Relaxed surfaces of CuBiAg5V5Se4Te20Cs12 (F222)

Miller indices refer to the conventional cell with roughly a = 6.3 Å, b = 44.4 Å, c = 25.8 Å. A slab's termination, or an adsorbate's site, needn't be the most stable one. Unless it was free, the lattice is the bulk crystal's, which may come from another functional.

A (001) slab (5 Ag, 1 Bi, 12 Cs, 1 Cu, 4 Se, 20 Te and 5 V atoms), relaxed in r2SCAN+rVV10 with the first 18 atoms held:
48
Lattice="6.3375 0 0 -3.1687 22.1762 0 0 0 26.411" pbc="T T F"
Te -0.175 2.174 11.575
Te 3.371 5.106 11.587
Te 2.978 9.619 11.578
Te 0.19 12.557 11.578
Te -0.202 17.071 11.587
Te 3.343 20.002 11.575
Cs 0.008 7.355 11.791
Cs 3.16 14.821 11.791
Cs 3.169 0 11.956
Cs 1.584 11.088 14.827
Cs 4.642 3.498 14.863
Cs -1.473 18.678 14.863
Te 1.36 5.805 15.013
Te 4.932 8.772 15.04
Te -1.763 13.405 15.04
Te 1.808 16.371 15.013
Se 1.502 1.366 15.051
Se 1.667 20.81 15.051
Cs 0 0 8.297
Cs 3.169 7.369 8.356
Cs -0.001 14.808 8.356
Te -0.193 5.094 8.539
Te 0.19 9.637 8.547
Te 2.978 12.539 8.547
Te 3.361 17.082 8.539
Te 3.352 2.192 8.573
Te -0.183 19.984 8.573
V 4.759 3.646 10.063
Ag 1.582 3.666 10.086
Ag -1.584 11.088 10.081
V 1.584 11.088 10.057
V -1.59 18.53 10.063
Ag 1.587 18.51 10.086
Cu 0 0 16.472
Bi 3.169 0 16.529
V -0.002 7.293 16.542
Ag 3.166 7.251 16.517
Ag 0.003 14.925 16.517
V 3.171 14.883 16.542
Se 4.858 1.402 17.923
Se -1.69 20.774 17.923
Te 1.401 8.75 18.034
Te 1.768 13.426 18.034
Te 4.969 5.825 18.058
Te -1.801 16.351 18.058
Cs 1.679 3.477 18.173
Cs -1.584 11.088 18.215
Cs 1.49 18.699 18.173

A (031) slab (10 Ag, 2 Bi, 24 Cs, 2 Cu, 8 Se, 40 Te and 10 V atoms), relaxed in r2SCAN+rVV10:
96
Lattice="6.3375 0 0 0 44.609 0 0 0 27.8996" pbc="T T F"
Cs 0.262 21.687 8.348
Cs 4.517 29.197 8.371
Cs 0.272 36.763 8.404
Te 4.96 25.23 8.507
Te 6.125 32.782 8.485
Te 6.115 17.748 8.601
Te 4.887 40.278 8.626
Cs 4.411 44.26 8.556
Te 6.109 3.201 8.789
Cs 4.731 14.083 8.772
Cs 0.254 7.205 8.852
Se 4.587 10.414 9.141
Te 3.439 20.465 10.015
Te 1.348 27.892 9.966
Te 3.444 35.462 9.986
Te 1.234 42.946 10.138
Te 3.425 5.835 10.359
Se 1.64 13.097 10.451
Ag 1.618 18.434 10.545
Ag 3.148 25.841 10.51
V 6.305 25.865 10.53
Ag 1.627 33.413 10.451
V 4.808 33.416 10.528
V 4.799 18.44 10.621
Ag 3.047 40.891 10.597
V 6.205 40.899 10.672
Ag 1.62 3.764 10.767
V 4.799 3.78 10.852
Bi 0.033 11.096 10.919
Cu 3.146 11.133 11.036
Te 1.345 23.858 11.194
Te 3.397 31.426 11.183
Te 3.382 16.468 11.339
Te 1.274 38.905 11.323
Te 3.396 1.773 11.475
Se 1.659 9.165 11.579
Te 4.914 26.514 12.535
Te 6.236 34.04 12.515
Te 6.233 19.123 12.593
Te 4.775 41.515 12.662
Te 6.235 4.372 12.84
Se 4.706 11.793 12.818
Cs 0.083 30.045 12.922
Cs 0.053 15.143 13.147
Cs 4.606 22.592 13.052
Cs 4.588 37.521 13.058
Cs 0.082 0.383 13.211
Cs 4.83 7.986 13.238
Cs 1.661 25.599 14.662
Cs 3.251 33.202 14.689
Cs 1.438 10.992 14.847
Cs 3.221 18.441 14.752
Cs 1.419 40.673 14.841
Cs 3.252 3.54 14.977
Se 1.537 21.791 15.082
Te 3.066 29.213 15.06
Te 1.607 36.679 15.238
Te 3.064 14.461 15.307
Te 1.746 7.071 15.365
Te 3.067 44.153 15.384
Se 4.828 24.419 16.321
Te 0.228 31.811 16.425
Te 0.214 17.117 16.56
Te 4.443 39.289 16.576
Te 0.229 2.159 16.717
Te 4.514 9.727 16.706
Cu 6.315 22.452 16.864
Bi 3.202 22.489 16.981
V 1.631 29.805 17.048
Ag 4.789 29.821 17.133
V 3.036 37.294 17.227
V 1.631 15.145 17.278
Ag 6.216 37.303 17.303
V 1.639 0.169 17.372
Ag 4.795 0.172 17.449
V 3.136 7.719 17.37
Ag 6.317 7.744 17.389
Ag 4.787 15.151 17.354
Se 4.809 20.487 17.449
Te 0.256 27.75 17.541
Te 4.402 35.248 17.762
Te 4.517 5.693 17.934
Te 0.27 13.12 17.884
Te 0.276 42.731 17.914
Se 1.418 23.171 18.758
Cs 3.422 26.38 19.048
Cs 1.562 19.502 19.128
Te 2.941 30.383 19.111
Te 2.947 15.836 19.299
Cs 1.243 33.934 19.343
Te 1.718 37.915 19.273
Te 2.956 0.802 19.414
Te 1.792 8.354 19.392
Cs 1.348 4.388 19.528
Cs 3.441 41.431 19.495
Cs 3.43 11.898 19.552

A (001) slab (10 Ag, 2 Bi, 24 Cs, 2 Cu, 8 Se, 40 Te and 10 V atoms), relaxed in r2SCAN+rVV10 with the first 30 atoms held:
96
Lattice="12.675 0 0 -3.1687 22.1762 0 0 0 29.2821" pbc="T T F"
Cs 1.584 11.088 14.827
Cs 7.922 11.088 14.827
Cs 4.642 3.498 14.863
Cs 10.979 3.498 14.863
Cs -1.473 18.678 14.863
Cs 4.865 18.678 14.863
Te 1.36 5.805 15.013
Te 7.698 5.805 15.013
Te 4.932 8.772 15.04
Te 11.269 8.772 15.04
Te -1.763 13.405 15.04
Te 4.574 13.405 15.04
Te 1.808 16.371 15.013
Te 8.146 16.371 15.013
Se 1.502 1.366 15.051
Se 7.84 1.366 15.051
Se 1.667 20.81 15.051
Se 8.004 20.81 15.051
Cu 0 0 16.524
Bi 3.169 0 16.524
Cu 6.337 0 16.524
Bi 9.506 0 16.524
Ag 3.169 7.248 16.524
Ag 9.506 7.248 16.524
V 0 7.295 16.524
V 6.337 7.295 16.524
Ag 0 14.928 16.524
V 3.169 14.882 16.524
Ag 6.337 14.928 16.524
V 9.506 14.882 16.524
Cs 0 0.007 8.296
Cs 3.232 7.311 8.338
Cs 9.556 7.287 8.316
Cs -0.041 14.889 8.314
Cs 6.286 14.867 8.333
Te 0.219 9.61 8.486
Te 6.56 9.607 8.473
Te 2.955 12.569 8.474
Te 9.297 12.565 8.485
Te -0.054 5.064 8.601
Te 6.246 5.069 8.632
Te 3.27 17.103 8.622
Te 9.57 17.111 8.593
Te 3.55 2.099 8.709
Te 9.75 2.278 8.669
Te -0.246 19.909 8.667
Te 5.971 20.07 8.699
Ag 4.758 11.088 9.945
Ag -1.58 11.088 9.968
V 1.589 11.095 9.985
V 7.927 11.082 9.984
Ag 1.702 3.573 10.135
V 11.192 3.678 10.141
V -1.682 18.499 10.136
Ag 7.815 18.599 10.131
V 4.866 3.631 10.165
Ag 1.52 18.491 10.236
V 4.651 18.543 10.157
Ag 7.989 3.679 10.258
Te 9.337 9.632 11.503
Te 3.006 9.657 11.509
Te 0.178 12.546 11.502
Te 6.509 12.521 11.507
Te -0.116 2.153 11.646
Te 3.436 5.127 11.622
Te 9.82 5.193 11.638
Te -0.309 16.989 11.634
Te 6.082 17.046 11.616
Te 9.623 20.029 11.638
Te 6.244 2.153 11.707
Te 3.269 19.996 11.708
Cs 0.085 7.409 11.783
Cs 6.379 7.398 11.78
Cs 3.133 14.785 11.782
Cs 9.429 14.771 11.779
Cs 9.465 0.022 11.934
Cs 0.046 22.142 11.933
Se 4.879 1.389 17.972
Cs 7.98 3.568 17.982
Te 1.399 8.758 18.024
Te 7.738 8.757 18.024
Te 1.769 13.418 18.024
Te 8.106 13.419 18.024
Cs 7.864 18.622 17.996
Se 4.648 20.706 18.037
Se -1.708 20.793 17.972
Se 11.186 1.448 18.064
Cs 1.69 3.476 18.112
Te 4.973 5.838 18.063
Te 11.316 5.825 18.058
Te -1.805 16.34 18.062
Te 4.528 16.349 18.058
Cs 1.472 18.692 18.111
Cs -1.582 11.09 18.186
Cs 4.752 11.09 18.186
Cs 9.404 0.058 20.67

A (001) slab (10 Ag, 2 Bi, 24 Cs, 2 Cu, 8 Se, 40 Te and 10 V atoms), relaxed in r2SCAN+rVV10 with the first 30 atoms held:
96
Lattice="12.675 0 0 -3.1687 22.1762 0 0 0 29.2821" pbc="T T F"
Cs 1.584 11.088 14.827
Cs 7.922 11.088 14.827
Cs 4.642 3.498 14.863
Cs 10.979 3.498 14.863
Cs -1.473 18.678 14.863
Cs 4.865 18.678 14.863
Te 1.36 5.805 15.013
Te 7.698 5.805 15.013
Te 4.932 8.772 15.04
Te 11.269 8.772 15.04
Te -1.763 13.405 15.04
Te 4.574 13.405 15.04
Te 1.808 16.371 15.013
Te 8.146 16.371 15.013
Se 1.502 1.366 15.051
Se 7.84 1.366 15.051
Se 1.667 20.81 15.051
Se 8.004 20.81 15.051
Cu 0 0 16.524
Bi 3.169 0 16.524
Cu 6.337 0 16.524
Bi 9.506 0 16.524
Ag 3.169 7.248 16.524
Ag 9.506 7.248 16.524
V 0 7.295 16.524
V 6.337 7.295 16.524
Ag 0 14.928 16.524
V 3.169 14.882 16.524
Ag 6.337 14.928 16.524
V 9.506 14.882 16.524
Cs 0 0.002 8.293
Cs 3.212 7.314 8.324
Cs 9.544 7.293 8.306
Cs -0.038 14.883 8.305
Cs 6.292 14.859 8.325
Te 0.21 9.615 8.486
Te 6.551 9.608 8.474
Te 2.953 12.567 8.475
Te 9.294 12.56 8.485
Te -0.08 5.061 8.576
Te 6.221 5.078 8.6
Te 3.286 17.1 8.602
Te 9.581 17.11 8.572
Te -0.234 19.909 8.644
Te 3.527 2.103 8.681
Te 9.737 2.262 8.651
Te 5.975 20.078 8.689
Ag -1.585 11.088 9.975
V 1.583 11.095 9.985
Ag 4.752 11.087 9.95
V 7.921 11.08 9.985
Ag 1.687 3.58 10.106
V 4.844 3.638 10.138
V 11.173 3.673 10.121
V -1.669 18.499 10.116
V 4.661 18.54 10.144
Ag 7.818 18.594 10.103
Ag 7.98 3.694 10.208
Ag 1.523 18.481 10.207
Te 9.329 9.627 11.502
Te 2.998 9.652 11.507
Te 0.175 12.548 11.502
Te 6.507 12.522 11.507
Te -0.127 2.163 11.626
Te 3.413 5.132 11.602
Te 9.802 5.187 11.621
Te -0.3 16.987 11.62
Te 6.093 17.044 11.604
Te 9.633 20.013 11.619
Te 6.23 2.193 11.683
Te 3.271 19.975 11.695
Cs 0.076 7.394 11.781
Cs 6.371 7.381 11.781
Cs 3.133 14.795 11.783
Cs 9.428 14.78 11.778
Cs 9.454 0.026 11.946
Cs 0.05 22.147 11.93
Se 4.877 1.394 17.967
Se 11.207 1.473 18.047
Cs 7.981 3.55 17.992
Te 1.4 8.758 18.024
Te 7.738 8.758 18.023
Te 1.769 13.418 18.023
Te 8.106 13.419 18.023
Cs 7.859 18.62 17.983
Se -1.709 20.783 17.969
Cs 1.693 3.476 18.115
Te 4.975 5.838 18.062
Te 11.316 5.827 18.057
Te -1.806 16.34 18.061
Te 4.528 16.348 18.058
Cs 1.48 18.703 18.117
Se 4.639 20.711 18.055
Cs -1.583 11.087 18.188
Cs 4.751 11.087 18.188
Cs 6.387 22.144 20.658

A (012) slab (10 Ag, 2 Bi, 24 Cs, 2 Cu, 8 Se, 40 Te and 10 V atoms), relaxed in r2SCAN+rVV10 with the first 63 atoms held:
96
Lattice="6.3375 0 0 -3.1687 46.1908 0 0 0 33.4786" pbc="T T F"
Cs 4.865 14.634 12.683
Te 4.574 1.975 13.09
Se 1.667 12.534 13.098
V -1.584 30.413 13.081
Ag 1.584 30.389 13.088
Te 2.978 24.251 13.307
Cs -1.584 45.882 13.533
Se 4.671 9.912 13.861
Cs 0 34.433 13.873
V 3.169 3.807 14.103
Ag 0 3.852 14.09
Te 0.19 21.429 14.128
Te 3.343 32.239 14.115
Te 1.763 43.717 14.384
Cs 1.473 7.917 14.637
Cs 3.16 19.196 14.555
Te -0.202 29.427 14.945
Te 4.529 5.66 15.138
Ag -1.584 23.26 15.162
V 1.584 23.26 15.162
Te -1.808 40.861 15.187
Te -0.202 17.093 15.38
Cs 1.473 38.604 15.687
Cs 3.16 27.325 15.769
Te 1.763 2.804 15.94
Te 3.343 14.281 16.21
Te 0.19 25.091 16.196
Ag 0 42.669 16.235
V 3.169 42.713 16.222
Cs 0 12.087 16.451
Se -1.667 36.609 16.463
Cs 4.753 0.639 16.791
Te 2.978 22.27 17.017
Ag 1.584 16.131 17.236
V 4.753 16.107 17.243
Se 1.667 33.986 17.226
Te -1.763 44.546 17.234
Te 2.994 10.106 17.424
Cs -1.473 31.886 17.641
Cs 0.008 20.156 17.855
Te 1.808 41.705 18.089
Te 0.202 7.288 18.232
Te 3.371 17.939 18.287
Bi 0 35.709 18.259
Cu 3.169 35.709 18.259
Te 1.808 29.713 18.43
Cs 3.177 5.071 18.664
Cs -1.473 39.532 18.878
Te -0.175 15.12 19.094
V 1.584 9.119 19.276
Ag 4.753 9.096 19.283
Te -1.763 26.872 19.284
Se 1.667 37.432 19.293
Te -0.19 2.957 19.502
Cs 1.584 24.588 19.727
Cs 3.169 13.139 20.068
Se -1.667 34.809 20.056
Te 3.359 0.136 20.322
Te 0.175 10.945 20.309
Ag 0 28.749 20.284
V 3.169 28.705 20.297
Cs 3.16 44.093 20.749
Cs 1.473 32.814 20.832
Te 1.827 18.64 8.184
Te 4.593 15.918 9.018
Cs 1.501 13.685 9.492
V 3.201 17.739 10.037
Ag 0.033 17.745 10.088
Se 4.658 11.76 10.332
Cs 1.427 21.599 10.536
Te 4.564 19.636 11.039
Se 1.692 9.066 11.115
Te -0.23 31.452 11.289
Cs 4.848 7.02 11.448
Te 1.835 16.748 11.941
Te 3.365 28.587 12.007
Bi 0.006 10.806 12.064
Cu 3.172 10.83 12.108
Te 1.812 4.785 12.224
Cs 0.082 26.556 12.466
Te 2.964 8.156 21.15
Ag 1.574 1.954 21.359
V 4.748 1.97 21.372
Te -1.805 30.551 21.354
Te -0.24 41.971 21.529
Cs -0.001 6.008 21.969
Te 1.802 27.695 22.101
Te 3.321 39.064 22.3
Te 3.351 3.785 22.414
Cs 0.126 37.112 22.612
Te 6.128 0.984 23.229
V -1.655 40.939 23.365
Ag 1.523 40.884 23.355
Cs -0.031 44.976 24.041
Te 3.276 42.73 24.425
Te -0.313 39.935 25.189

A (011) slab (5 Ag, 1 Bi, 12 Cs, 1 Cu, 4 Se, 20 Te and 5 V atoms), relaxed in r2SCAN+rVV10:
48
Lattice="6.3375 0 0 0 25.6563 0 0 0 27.9419" pbc="T T F"
Te 1.878 13.177 8.249
Te 6.032 0.734 8.335
Te 4.642 10.683 9.67
Te 3.262 23.863 9.719
Cs 1.434 16.568 9.994
Cs 0.146 4.108 10.143
V 4.683 0.195 10.34
Ag 0.081 12.707 10.297
V 3.25 12.698 10.252
Ag 1.52 0.259 10.354
Cs 0.004 21.927 10.531
Cs 1.575 8.746 10.791
Te 4.61 14.754 10.822
Te 3.337 2.26 10.948
Te 2.84 19.728 11.887
Se 4.727 6.929 11.983
Te 1.883 12.189 12.336
Te 6.087 25.27 12.374
Se 1.745 4.542 13.424
Te 0.064 17.268 13.532
Cs 4.961 10.361 13.551
Cs 3.086 23.468 13.62
Bi 0.064 6.488 13.971
Cu 3.225 6.488 13.971
V 1.457 19.316 13.971
Ag 4.609 19.316 13.971
Cs 3.086 15.164 14.322
Cs 4.961 2.615 14.391
Te 0.064 21.365 14.41
Se 1.745 8.434 14.518
Te 1.883 0.787 15.606
Te 6.087 13.363 15.567
Se 4.727 6.047 15.958
Te 2.84 18.905 16.054
Te 3.337 10.716 16.994
Te 4.61 23.879 17.12
Cs 1.575 4.23 17.151
Cs 0.004 16.706 17.411
Ag 0.081 0.269 17.645
Ag 1.52 12.718 17.588
V 4.683 12.781 17.602
V 3.25 0.278 17.69
Cs 0.146 8.868 17.799
Cs 1.434 22.065 17.948
Te 3.262 14.769 18.223
Te 4.642 2.294 18.272
Te 6.032 12.242 19.607
Te 1.878 25.456 19.693
